Relaxed surfaces of LiMgNa3S3O12 (Ia-3)

Miller indices refer to the conventional cell with roughly a = 12.0 Å. A slab's termination, or an adsorbate's site, needn't be the most stable one. Unless it was free, the lattice is the bulk crystal's, which may come from another functional.

A (210) slab (16 Li, 16 Mg, 48 Na, 192 O and 48 S atoms), relaxed in r2SCAN with the first 140 atoms held:
320
Lattice="11.9951 0 0 0 26.8218 0 0 0 26.7636" pbc="T T F"
O 6.561 0.217 11.307
Na 5.998 2.563 11.311
O 10.945 3.84 11.342
O 9.473 11.684 11.345
O 11.432 13.628 11.307
Na 0 15.974 11.311
O 7.047 17.251 11.342
O 8.52 25.095 11.345
S 0 2.773 11.415
S 5.998 16.184 11.415
O 3.542 2.067 11.595
O 1.953 8.222 11.608
O 2.456 15.478 11.595
O 4.045 21.633 11.608
O 4.948 4.692 11.768
O 1.05 18.103 11.768
Na 8.996 7.436 11.921
Na 8.996 20.846 11.921
S 2.999 0.716 11.95
O 11.432 1.53 11.963
Mg 2.999 4.023 12.041
Mg 8.996 4.023 12.041
Na 1.366 10.729 12.041
S 4.397 10.729 12.041
Na 7.364 10.729 12.041
S 10.394 10.729 12.041
O 5.264 11.916 12.005
S 2.999 14.127 11.95
O 6.561 14.941 11.963
Mg 2.999 17.434 12.041
Mg 8.996 17.434 12.041
S 1.601 24.14 12.041
Na 4.631 24.14 12.041
S 7.598 24.14 12.041
Na 10.629 24.14 12.041
O 0.734 25.327 12.005
O 6.561 6.517 12.118
S 2.999 7.331 12.131
O 5.264 9.541 12.077
O 11.432 19.928 12.118
S 2.999 20.742 12.131
O 0.734 22.952 12.077
Na 8.996 0.611 12.16
Na 8.996 14.022 12.16
O 1.05 3.354 12.313
O 4.948 16.765 12.313
O 2.456 5.98 12.486
O 1.953 13.235 12.473
O 3.542 19.391 12.486
O 4.045 26.646 12.473
O 7.047 4.207 12.74
S 5.998 5.274 12.666
O 9.473 9.774 12.737
O 10.945 17.618 12.74
S 0 18.685 12.666
O 8.52 23.185 12.737
Na 0 5.484 12.771
O 11.432 7.83 12.774
Na 5.998 18.894 12.771
O 6.561 21.241 12.774
O 1.953 0.832 12.977
O 11.261 11.412 13.013
O 4.045 14.243 12.977
O 6.731 24.823 13.013
O 3.475 10.745 13.222
O 2.522 24.156 13.222
O 9.539 5.553 13.339
O 8.453 18.964 13.339
Li 0 0 13.382
Li 5.998 0 13.382
O 3.542 7.857 13.425
Li 0 13.411 13.382
Li 5.998 13.411 13.382
O 2.456 21.268 13.425
O 9.473 2.666 13.541
O 8.52 16.077 13.541
O 5.264 1.999 13.751
O 7.95 12.579 13.786
O 0.734 15.409 13.751
O 10.042 25.99 13.786
O 3.475 3.637 14.027
O 5.434 5.581 13.989
Na 5.998 7.927 13.993
O 1.05 9.204 14.024
O 2.522 17.048 14.027
O 0.563 18.992 13.989
Na 0 21.338 13.993
O 4.948 22.615 14.024
S 0 8.137 14.098
S 5.998 21.548 14.098
O 7.95 0.176 14.29
O 8.453 7.431 14.278
O 10.042 13.587 14.29
O 9.539 20.842 14.278
O 7.047 10.057 14.45
O 10.945 23.468 14.45
S 8.996 6.08 14.632
O 0.563 6.894 14.646
Na 2.999 12.8 14.604
S 8.996 19.491 14.632
O 5.434 20.305 14.646
Na 2.999 26.211 14.604
Na 1.366 2.682 14.723
S 4.397 2.682 14.723
Na 7.364 2.682 14.723
S 10.394 2.682 14.723
O 11.261 3.87 14.687
Mg 2.999 9.388 14.723
Mg 8.996 9.388 14.723
S 1.601 16.093 14.723
Na 4.631 16.093 14.723
S 7.598 16.093 14.723
Na 10.629 16.093 14.723
O 6.731 17.281 14.687
Mg 2.999 22.799 14.723
Mg 8.996 22.799 14.723
O 11.261 1.495 14.759
Na 2.999 5.975 14.842
O 5.434 11.881 14.8
S 8.996 12.695 14.813
O 6.731 14.905 14.759
Na 2.999 19.386 14.842
O 0.563 25.292 14.8
S 8.996 26.106 14.813
O 10.945 8.718 14.995
O 7.047 22.129 14.995
O 7.95 5.189 15.156
O 9.539 11.344 15.168
O 10.042 18.599 15.156
O 8.453 24.755 15.168
S 5.998 10.638 15.348
S 0 24.049 15.348
O 3.475 1.727 15.419
O 4.948 9.571 15.422
O 2.522 15.138 15.419
O 1.05 22.982 15.422
Na 0 10.848 15.453
O 0.563 13.194 15.457
Na 5.998 24.259 15.453
O 5.434 26.605 15.457
O 6.495 11.28 7.082
O 11.495 24.76 7.062
Na 10.007 6.489 7.402
O 8.623 8.341 7.601
O 9.326 21.741 7.648
O 8.412 5.066 7.994
O 9.562 18.383 8.017
O 4.917 18.344 8.121
O 0.96 4.797 8.23
O 8.096 1.676 8.353
Li 6.525 2.489 8.419
O 9.568 10.419 8.429
S 5.96 11.066 8.392
O 9.852 15.046 8.369
Li 11.398 15.936 8.432
S 0.017 24.512 8.372
O 8.368 23.803 8.464
O 4.715 11.919 8.601
Na 3.99 16.354 8.598
O 0.401 23.106 8.625
O 1.253 25.392 8.613
O 2.514 6.628 8.712
S 9.383 8.961 8.699
O 5.587 9.648 8.656
Li 10.937 21.649 8.738
Li 6.99 8.274 8.784
O 10.736 8.338 8.768
O 3.474 20.205 8.758
S 8.584 22.325 8.753
O 10.202 2.659 8.852
Na 11.761 10.52 8.88
O 7.743 16.064 8.89
Na 7.307 18.329 8.931
O 7.245 21.729 8.943
Na 6.208 23.834 8.859
O 6.781 6.468 9.115
O 10.924 12.648 9.134
O 11.181 19.852 9.105
O 7.027 26.099 9.11
Li 11.477 3.92 9.18
S 7.598 5.235 9.196
S 10.368 18.62 9.199
S 4.298 19.086 9.239
O 6.6 4.115 9.319
S 1.685 5.554 9.275
O 0.498 14.521 9.319
O 5.445 1.144 9.361
S 9.127 1.836 9.368
Na 2.689 2.361 9.373
Mg 8.958 12.06 9.393
S 8.821 15.248 9.383
O 11.38 17.513 9.392
O 11.024 24.934 9.439
Mg 9.003 25.399 9.391
O 6.942 11.492 9.459
Na 2.229 22.048 9.549
Na 3.734 8.663 9.56
O 9.664 0.468 9.722
Na 4.735 5.654 9.702
Mg 3.092 12.151 9.666
Na 1.228 19.062 9.728
Mg 2.877 25.531 9.656
O 8.28 13.869 9.752
O 3.371 18.1 9.95
O 2.634 4.576 9.973
O 8.625 8.785 9.955
O 1.097 12.263 9.956
S 11.958 13.31 9.957
O 9.405 22.226 9.993
O 4.87 25.701 9.969
S 6.009 26.724 9.964
O 0.57 2.523 10.081
O 5.406 15.882 10.115
Na 11.993 0.086 10.171
O 0.682 6.061 10.239
Na 5.959 13.576 10.163
O 5.37 19.535 10.157
O 8.484 5.275 10.393
O 9.457 18.687 10.395
O 2.415 0.268 10.635
O 8.561 2.385 10.651
O 3.594 13.638 10.667
O 9.421 15.772 10.662
O 3.473 10.662 10.832
O 2.524 24.08 10.83
Li 0.189 7.875 11.014
O 11.243 10.035 11.049
Li 5.848 21.304 10.965
O 6.734 23.474 11.049
O 4.047 7.2 11.135
O 1.94 20.615 11.146
O 10.056 6.214 15.61
O 7.925 19.621 15.595
O 5.25 3.39 15.686
O 0.73 16.767 15.686
O 9.478 2.758 15.917
Li 6.151 5.532 15.87
O 2.558 10.986 15.929
O 8.513 16.166 15.919
O 3.451 24.419 15.905
Li 11.882 18.964 16.016
O 8.404 13.155 16.104
O 9.602 26.599 16.079
O 2.641 7.945 16.194
O 3.31 21.375 16.215
O 6.7 7.343 16.452
O 11.301 20.764 16.645
O 7.115 1.312 16.669
O 6.579 10.885 16.677
O 10.847 14.675 16.679
O 3.288 17.967 16.741
O 9.278 22.172 16.719
O 11.398 24.33 16.65
S 6.065 0.144 16.768
O 2.692 4.555 16.773
O 8.631 8.841 16.771
Na 5.852 13.18 16.8
S 11.907 13.534 16.766
Na 0.136 26.515 16.828
O 2.454 26.349 16.909
O 3.503 12.925 16.963
Mg 9.083 1.257 17.099
Na 10.835 7.787 17.108
Mg 8.869 14.705 17.106
Na 7.117 21.203 17.083
O 5.236 22.564 17.132
O 0.753 9.142 17.173
O 1.009 1.851 17.339
Na 9.8 4.788 17.252
S 2.954 11.532 17.294
O 11.179 12.383 17.292
O 4.951 15.244 17.336
Na 8.096 18.254 17.282
S 3.017 24.946 17.267
O 6.786 25.852 17.338
Mg 3.075 1.292 17.404
S 7.672 7.857 17.447
S 1.715 8.056 17.388
Na 8.886 11.074 17.439
Mg 2.892 14.77 17.4
S 4.27 21.487 17.404
O 0.902 6.807 17.518
O 5.081 20.234 17.512
S 10.197 21.243 17.515
O 5.046 0.767 17.642
Li 5.384 9.539 17.628
O 0.914 14.12 17.67
O 1.102 18.453 17.747
O 4.079 10.776 17.839
O 1.895 24.196 17.79
Na 5.854 2.878 17.9
O 4.824 5.05 17.903
Na 0.106 16.33 17.912
Na 1.275 22.006 17.859
S 3.474 4.417 18.017
Li 1.077 5.078 18.018
O 8.496 6.78 18.015
S 2.454 17.877 17.969
O 9.37 20.127 18.001
Na 9.647 24.027 17.952
O 10.742 1.466 18.121
O 11.64 3.726 18.054
O 7.206 14.835 18.104
O 6.308 17.103 18.105
Li 4.814 18.54 18.088
O 1.837 11.617 18.177
O 4.129 25.094 18.152
O 3.671 2.968 18.316
O 2.258 16.402 18.276
S 11.989 2.31 18.361
S 5.958 15.69 18.375
O 6.912 8.589 18.48
O 2.551 8.234 18.576
O 3.459 21.689 18.588
O 10.75 22.052 18.609
O 2.741 5.047 19.124
O 3.154 18.487 19.083
Na 4.103 6.905 19.333
O 0.477 2.121 19.694
O 5.481 15.441 19.699

A (501) slab (20 Li, 20 Mg, 60 Na, 240 O and 60 S atoms), relaxed in r2SCAN with the first 216 atoms held:
400
Lattice="11.9951 0 0 5.9975 30.5815 0 0 0 29.3557" pbc="T T F"
O 10.945 0.55 11.647
O 14.451 12.853 11.634
O 5.434 14.408 11.623
S 14.994 18.036 11.6
O 6.731 28.06 11.613
O 7.95 15.637 11.695
Na 5.998 25.556 11.711
O 9.539 13.788 11.821
O 7.95 21.739 11.766
O 12.729 29.165 11.834
O 1.05 1.615 11.86
Na 1.366 4.117 11.874
S 4.397 4.117 11.874
Na 7.364 4.117 11.874
S 10.394 4.117 11.874
O 13.045 6.618 11.888
O 6.731 9.65 11.914
O 15.537 25.027 11.928
Na 11.995 13.259 12.038
O 13.948 17.076 11.983
O 10.945 7.683 12.101
O 12.729 10.756 12.135
S 8.996 20.779 12.149
O 13.948 23.178 12.054
O 11.432 24.407 12.126
O 8.453 25.962 12.115
O 9.473 2.981 12.201
Na 14.994 21.008 12.195
O 2.522 9.075 12.312
S 5.998 13.213 12.268
O 11.432 18.238 12.389
Mg 2.999 7.057 12.462
Mg 8.996 7.057 12.462
Li 5.998 22.348 12.462
Li 11.995 22.348 12.462
O 12.559 26.458 12.536
O 3.475 5.039 12.613
S 11.995 0.902 12.657
O 8.52 11.133 12.724
Na 8.996 23.688 12.73
O 5.264 3.359 12.79
O 7.047 6.431 12.823
O 15.537 18.734 12.81
O 12.559 20.289 12.799
S 14.994 23.918 12.776
Na 5.998 0.856 12.887
O 10.042 21.518 12.871
O 10.042 27.62 12.942
O 11.261 4.464 13.011
O 4.948 7.496 13.036
O 8.453 19.669 12.997
O 8.453 0.326 13.104
Na 4.631 9.998 13.051
S 7.598 9.998 13.051
Na 10.629 9.998 13.051
S 13.596 9.998 13.051
O 4.948 12.499 13.065
O 11.261 15.531 13.09
Na 5.998 19.14 13.214
O 16.04 22.957 13.159
O 16.04 29.059 13.23
O 3.542 1.261 13.291
O 7.047 13.564 13.278
O 5.264 16.637 13.312
S 8.996 26.66 13.325
O 6.561 30.288 13.302
O 8.52 8.862 13.377
S 11.995 19.094 13.444
Na 14.994 26.89 13.371
O 3.475 14.956 13.489
Mg 2.999 12.938 13.639
Mg 8.996 12.938 13.639
O 6.561 24.119 13.565
Li 5.998 28.229 13.639
Li 11.995 28.229 13.639
O 11.432 1.758 13.712
S 5.998 6.783 13.833
O 2.522 10.921 13.789
O 9.473 17.015 13.9
Na 8.996 29.569 13.907
O 12.729 9.24 13.966
O 10.945 12.312 14
O 14.451 24.615 13.986
O 5.434 26.17 13.975
O 7.95 27.399 14.047
S 14.994 29.799 13.953
O 1.953 2.919 14.118
Na 11.995 6.737 14.063
O 6.731 10.345 14.187
O 13.045 13.377 14.213
S 4.397 15.879 14.227
Na 7.364 15.879 14.227
S 10.394 15.879 14.227
Na 13.361 15.879 14.227
O 13.045 18.38 14.241
O 9.539 25.55 14.173
O 9.539 6.208 14.28
O 6.731 21.413 14.267
O 13.948 28.838 14.335
O 7.95 4.359 14.406
Na 11.995 25.021 14.39
S 2.999 1.959 14.501
Na 8.996 2.189 14.547
O 5.434 5.587 14.478
O 2.456 7.142 14.467
O 10.945 19.445 14.454
O 12.729 22.518 14.488
O 9.473 14.743 14.553
S 5.998 24.975 14.62
O 14.517 20.837 14.665
O 11.432 30 14.741
Li 5.998 3.529 14.815
Li 11.995 3.529 14.815
Mg 8.996 18.819 14.815
Mg 14.994 18.819 14.815
O 6.561 7.639 14.888
S 11.995 12.664 15.01
O 3.475 16.802 14.965
Na 2.999 4.868 15.083
S 8.996 5.098 15.129
O 5.264 15.121 15.142
O 8.52 22.896 15.076
O 6.561 1.47 15.152
O 4.045 2.698 15.223
Na 5.998 12.618 15.24
O 7.047 18.193 15.176
O 15.537 30.496 15.162
O 2.456 0.85 15.349
O 4.045 8.801 15.295
O 11.261 16.226 15.363
O 4.948 19.258 15.389
Na 4.631 21.76 15.403
S 7.598 21.76 15.403
Na 10.629 21.76 15.403
S 13.596 21.76 15.403
O 4.948 24.262 15.417
O 11.261 27.294 15.443
O 10.042 4.138 15.511
O 8.453 12.089 15.457
Na 11.995 0.32 15.566
O 10.042 10.24 15.582
O 3.542 13.024 15.643
O 7.047 25.326 15.63
S 2.999 7.84 15.677
Na 8.996 8.07 15.723
O 12.559 11.468 15.654
O 8.52 20.624 15.73
O 17.259 28.399 15.664
S 5.998 0.274 15.796
O 15.471 26.718 15.841
O 12.559 5.299 15.918
Li 5.998 9.41 15.991
Li 11.995 9.41 15.991
Mg 8.996 24.7 15.991
Mg 14.994 24.7 15.991
O 11.432 13.52 16.065
O 14.517 22.683 16.141
S 5.998 18.545 16.186
O 8.453 5.796 16.339
O 11.432 7.351 16.328
Na 2.999 10.749 16.259
S 8.996 10.979 16.305
O 12.729 21.002 16.318
O 9.473 28.777 16.253
O 1.953 8.58 16.4
Na 11.995 18.499 16.416
O 10.945 24.075 16.352
O 3.542 6.731 16.526
O 13.948 14.682 16.471
O 6.731 22.107 16.539
O 0.734 2.593 16.619
O 9.539 17.97 16.633
O 13.045 25.139 16.565
Na 7.364 27.641 16.579
S 10.394 27.641 16.579
Na 13.361 27.641 16.579
S 16.392 27.641 16.579
O 13.045 30.143 16.593
Na 5.998 6.201 16.743
O 7.95 10.019 16.688
O 4.948 0.626 16.806
O 6.731 3.698 16.84
O 7.95 16.121 16.759
O 5.434 17.349 16.831
O 14.451 18.905 16.82
S 2.999 13.721 16.853
Na 8.996 13.951 16.899
O 9.473 26.505 16.906
O 8.52 2.018 17.017
S 11.995 6.155 16.972
O 5.434 11.181 17.094
Mg 2.999 0 17.167
Mg 8.996 0 17.167
Li 5.998 15.291 17.167
Li 11.995 15.291 17.167
O 6.561 19.401 17.241
O 15.471 28.564 17.317
O 2.522 4.076 17.429
Na 14.994 16.63 17.435
S 11.995 24.426 17.362
O 9.539 11.677 17.515
O 6.561 13.232 17.504
S 8.996 16.86 17.481
O 17.259 26.883 17.494
O 7.047 29.956 17.528
O 4.045 14.461 17.576
O 4.045 20.563 17.647
Na 5.998 24.38 17.592
O 10.945 0.439 17.741
O 14.451 12.612 17.702
O 11.261 27.988 17.715
S 1.601 2.941 17.755
Na 4.631 2.941 17.755
S 7.598 2.941 17.755
Na 10.629 2.941 17.755
O 10.945 5.442 17.77
O 8.499 2.666 7.351
Li 7.006 1.602 7.593
O 5.542 24.92 7.876
O 6.354 27.222 8.108
O 10.332 4.024 8.175
Na 12.005 7.939 8.206
O 4.333 6.385 8.373
O 2.298 7.729 8.359
O 4.604 21.9 8.381
O 11.072 23.912 8.403
O 9.72 8.579 8.491
S 9.155 3.174 8.563
O 9.498 22.048 8.556
S 5.954 25.993 8.746
O 6.526 0.331 8.909
Na 4.271 4.156 8.92
O 5.27 18.743 8.868
O 5.58 2.474 9.017
S 3.086 6.696 9.072
O 15.284 23.899 9.138
Li 11.759 4.685 9.234
O 2.274 5.474 9.277
Na 9.24 6.037 9.271
O 7.308 19.979 9.324
Na 7.35 22.409 9.287
S 10.305 23.023 9.276
Na 13.084 23.358 9.316
O 9.617 2.006 9.382
O 8.233 4.015 9.35
O 7.903 10.001 9.352
Na 6.067 14.024 9.429
Mg 15.921 20.082 9.421
O 3.545 13.305 9.535
S 16.048 22.696 9.504
Na 11.687 0.976 9.554
O 12.917 28.311 9.58
S 9.064 9.142 9.683
O 13.775 11.596 9.677
O 7.058 25.467 9.662
O 16.805 26.346 9.743
S 5.96 1.302 9.833
O 8.403 14.25 9.756
O 6.867 29.66 9.805
S 6.263 19.186 9.906
O 11.48 6.479 10.015
Na 2.658 9.379 9.974
O 8.565 27.895 9.996
O 15.014 21.708 10.07
O 9.369 23.855 10.135
O 11.29 22.312 10.181
Mg 8.954 25.844 10.187
Mg 14.97 25.772 10.194
S 2.945 12.23 10.34
O 3.477 7.29 10.423
O 10.046 10.004 10.428
Li 12.023 10.35 10.445
Li 6.171 10.659 10.448
O 14.619 29.866 10.435
O 4.771 0.731 10.546
O 8.601 7.984 10.525
O 12.516 8.542 10.462
Na 8.737 11.991 10.485
Na 11.694 20.169 10.537
O 5.104 22.98 10.487
O 13.046 25.272 10.485
O 3.96 11.17 10.616
O 10.097 15.807 10.581
O 14.499 19.067 10.636
Na 10.764 28.601 10.586
Na 16.686 28.613 10.616
O 11.28 3.775 10.747
O 6.797 18.011 10.655
O 10.908 26.295 10.707
S 13.668 28.741 10.741
S 7.651 28.81 10.717
Na 5.842 7.092 10.821
O 6.947 1.703 10.891
O 5.222 4.886 10.926
O 4.062 17.253 10.941
O 5.409 19.993 10.881
S 8.985 14.906 10.95
O 9.557 20.09 10.98
O 3.491 3.195 11.105
S 11.995 7.323 11.113
O 14.597 27.618 11.144
Mg 8.964 1.076 11.241
O 6.541 12.368 11.18
Na 3.254 15.118 11.173
Mg 2.988 1.121 11.449
Na 8.974 17.927 11.447
O 9.505 5.283 11.535
Li 5.871 16.571 11.492
S 11.98 25.61 11.472
O 8.578 29.732 11.487
Li 11.658 16.613 11.629
O 8.793 7.824 17.939
O 10.048 15.881 17.867
O 8.379 23.971 17.902
O 2.551 1.806 18.046
O 13.026 6.54 17.961
Li 6.159 21.062 18.018
O 9.773 21.947 18.009
O 12.496 23.197 17.987
O 15.495 24.568 18.028
S 15.03 19.565 18.058
S 5.967 12.039 18.174
Na 11.95 12.263 18.169
O 12.453 17.186 18.23
Li 12.241 20.853 18.214
Mg 8.971 5.85 18.334
Mg 2.908 6.013 18.301
O 4.998 8.551 18.259
Na 9.125 19.747 18.31
O 3.045 10.011 18.445
O 11.468 25.287 18.436
O 8.541 3.833 18.533
Na 14.702 22.462 18.502
O 10.766 9.076 18.566
S 6.004 30.311 18.557
O 6.81 2.169 18.717
O 8.468 17.459 18.723
O 11.344 19.258 18.7
O 13.979 20.33 18.74
O 4.709 5.298 18.81
S 8.84 22.801 18.766
O 0.796 3.298 18.907
O 6.979 6.056 18.949
O 3.662 18.531 18.876
O 7.012 11.36 18.98
O 14.111 26.351 19.03
S 9.605 8.345 19.075
S 3.868 8.951 19.116
O 4.868 12.367 19.11
O 12.546 14.278 19.071
Na 5.888 17.776 19.133
O 9.359 29.658 19.081
O 7.649 22.007 19.154
Na 9.321 25.716 19.19
Li 11.927 27.099 19.219
O 17.403 29.157 19.18
O 2.971 7.773 19.336
O 6.335 15.566 19.344
S 14.999 25.218 19.333
Mg 8.941 11.207 19.388
S 11.999 18.045 19.37
O 8.054 27.595 19.375
Mg 2.87 11.728 19.473
O 0.555 0.63 19.56
Na 12.727 8.436 19.595
O 8.448 14.327 19.591
O 14.505 15.628 19.613
S 5.812 5.649 19.804
Na 5.76 27.171 19.824
O 9.929 7.152 19.878
O 8.743 9.295 19.855
O 12.956 11.035 19.908
O 9.517 23.399 19.935
Na 6.517 8.702 20.049
Na 4.463 14.426 20.016
Mg 9.616 16.016 19.961
S 9.068 28.499 19.998
S 13.536 14.654 20.111
O 10.909 17.36 20.129
O 14.25 24.159 20.06
O 16.192 25.609 20.084
O 10.658 11.66 20.203
Na 11.951 23.727 20.2
Li 2.235 0.253 20.267
S 7.282 14.951 20.335
O 13.035 18.412 20.279
O 10.282 27.681 20.251
O 4.316 9.529 20.387
O 14.378 13.41 20.509
O 6.115 4.44 20.567
Na 7.648 2.995 20.663
O 5.429 6.75 20.659
S 11.824 11.007 20.922
O 7.942 16.045 21.115
O 6.561 14.006 21.157
O 8.541 29.111 21.224
O 11.547 9.625 21.255
O 12.853 15.085 21.328
O 12.155 11.807 22.09
Na 13.36 13.451 22.697

A (110) slab (8 Li, 8 Mg, 24 Na, 96 O and 24 S atoms), relaxed in r2SCAN with the first 86 atoms held:
160
Lattice="10.388 0 0 -3.4627 9.7939 0 0 0 31.8772" pbc="T T F"
Li 0 0 11.698
Mg 5.194 0 11.698
O 6.943 3.722 11.651
Mg -1.731 4.897 11.698
Li 3.463 4.897 11.698
O -0.017 6.072 11.745
O 5.339 5.962 11.818
O 6.358 1.564 12.419
O 4.688 3.34 12.56
O 5.896 8.13 12.615
O 9.359 1.626 12.68
Na 2.52 1.891 12.664
S 6.118 3.019 12.686
O 7.57 6.331 12.739
O 2.895 8.387 12.692
S 6.118 6.692 12.83
Na -0.943 8.012 12.852
O 4.03 0.158 13.413
O -1.195 3.934 13.46
O 3.084 6.063 13.477
O -2.434 9.756 13.597
Na 7.868 0.109 13.818
S -0.807 2.531 13.818
Na 0.943 5.006 13.818
S 2.655 7.428 13.818
O 6.547 3.406 14.039
O 0.644 2.633 14.176
O 5.731 6.301 14.223
O 1.226 7.378 14.159
S 4.27 0.653 14.807
Na 4.405 4.23 14.784
O 3.445 1.901 14.897
O 3.48 7.974 14.944
S -2.655 9.223 14.95
O 5.7 0.924 15.021
O 8.802 2.021 14.956
Na 7.868 5.455 14.973
O -1.876 7.982 15.077
O 6.281 8.964 15.218
O 0.378 9.469 15.818
Mg 1.731 2.448 15.939
Li 6.925 2.448 15.939
O 2.268 4.456 15.892
Li 0 7.345 15.939
Mg 5.194 7.345 15.939
O 1.195 0.441 15.985
O -0.378 5.221 16.059
O 4.107 5.727 16.66
O 1.876 6.709 16.8
O 5.049 2.876 16.921
O 8.151 3.973 16.856
S 2.655 5.468 16.927
O 6.908 6.717 16.933
Na 2.52 9.236 16.905
O 0.017 2.996 16.98
Na 9.445 0.667 17.093
S -0.807 4.244 17.07
O 2.818 2.264 17.701
O -1.226 7.313 17.718
O 4.657 8.39 17.654
O 7.304 1.491 17.838
S 4.27 2.366 18.059
Na 5.983 4.788 18.059
S 7.733 7.263 18.059
Na -0.943 9.685 18.059
O 2.434 4.934 18.28
O 4.657 0.963 18.417
O 7.304 8.628 18.4
O -0.568 4.739 18.464
Na 0.943 6.679 19.025
S 4.27 7.999 19.048
O 2.818 8.36 19.138
S 7.733 1.878 19.191
Na 0.943 3.006 19.214
O 4.492 3.27 19.197
O 7.493 6.304 19.185
O 9.162 1.557 19.318
O 4.492 6.561 19.262
O 7.493 3.333 19.458
O 0.017 8.619 20.133
O 5.049 8.729 20.059
Li 0 0 20.18
Mg 5.194 0 20.18
O 6.908 1.175 20.226
Mg -1.731 4.897 20.18
Li 3.463 4.897 20.18
O 5.864 9.486 6.883
O 6.569 0.293 7.653
O -0.547 1.912 7.862
Li -0.115 7.605 7.905
S 9.902 0.369 7.991
O -1.9 6.964 8.006
O 1.026 0.156 8.052
Mg 1.427 2.04 8.278
O 3.362 2.139 8.349
O 3.065 7.736 8.324
O 1.018 9.023 8.272
Na -0.962 4.483 8.443
S 2.495 9.091 8.492
Na 2.639 5.598 8.771
O 6.276 6.872 9.015
O 5.615 2.601 9.121
O 1.174 3.784 9.217
O 9.314 0.046 9.317
S 7.717 6.894 9.266
O 0.37 6.477 9.379
Na 7.57 1.552 9.49
S 4.217 2.527 9.509
Na -0.764 9.567 9.579
Na 5.923 4.775 9.931
O 8.056 5.541 9.88
O 3.804 3.89 9.952
O 2.76 9.482 9.952
O -2.279 7.949 10.219
Na 4.619 7.978 10.229
O 1.055 1.753 10.461
O 3.98 1.508 10.58
S 0.764 3.212 10.558
O -0.68 3.468 10.655
S 0.809 6.808 10.748
O 2.218 6.449 10.878
O 0.546 8.249 11.043
O 1.53 3.781 11.661
O 1.89 1.125 20.18
O -0.602 6.462 20.865
Na 6.208 7.002 21.014
O -2.233 8.274 21.021
O 2.474 3.234 21.144
O 4.12 1.417 21.214
S -0.804 7.908 21.163
S 2.639 1.775 21.287
O 2.53 6.422 21.312
Na 5.886 3.064 21.4
O -0.766 3.382 21.434
O 7.421 5.201 21.859
O 2.383 8.756 22.031
Na 4.367 9.789 22.002
O 9.786 1.02 22.075
S 2.749 7.343 22.431
S 9.348 2.385 22.511
O -0.374 8.269 22.506
O 2.197 1.279 22.587
O 7.855 2.275 22.744
O 4.253 7.423 22.742
O 4.516 4.444 22.865
Na -2.527 9.313 23.116
Na 0.951 4.676 23.228
S 7.732 5.676 23.257
Na 4.203 0.344 23.363
O 6.955 6.987 23.397
O -1.26 5.798 23.534
O 2.06 6.929 23.636
O -0.384 2.777 23.745
Mg 5.184 6.067 23.902
O 2.717 3.424 24.213
S 4.116 3.751 24.166
O 7.015 4.797 24.212
O 4.994 2.54 24.282
Li 6.915 2.946 24.262
O 4.468 4.764 25.213
